Relaxed structures from a DFT study of gaseous BiBr2; name: bismuth dibromide

They can include metastable forms and fragments. An ion may have rearranged or come apart. Learned potentials proposed many of the starting structures.

The neutral form of BiBr2 (1 Bi and 2 Br atoms, doublet), relaxed in ωB97X-D3(BJ):
3
pbc="F F F"
Bi -0.459 0.626 -0.793
Br -1.187 0.189 1.613
Br 1.646 -0.815 -0.82

The cation of BiBr2 (1 Bi and 2 Br atoms, charge +1, singlet), relaxed in ωB97X-D3(BJ):
3
pbc="F F F"
Bi 0.451 0.226 0.934
Br -0.822 1.664 -0.608
Br 0.372 -1.89 -0.326

The anion of BiBr2 (1 Bi and 2 Br atoms, charge -1, triplet), relaxed in ωB97X-D3(BJ):
3
pbc="F F F"
Bi 0 -0.001 -0.001
Br -2.05 0.759 1.783
Br 2.049 -0.759 -1.782
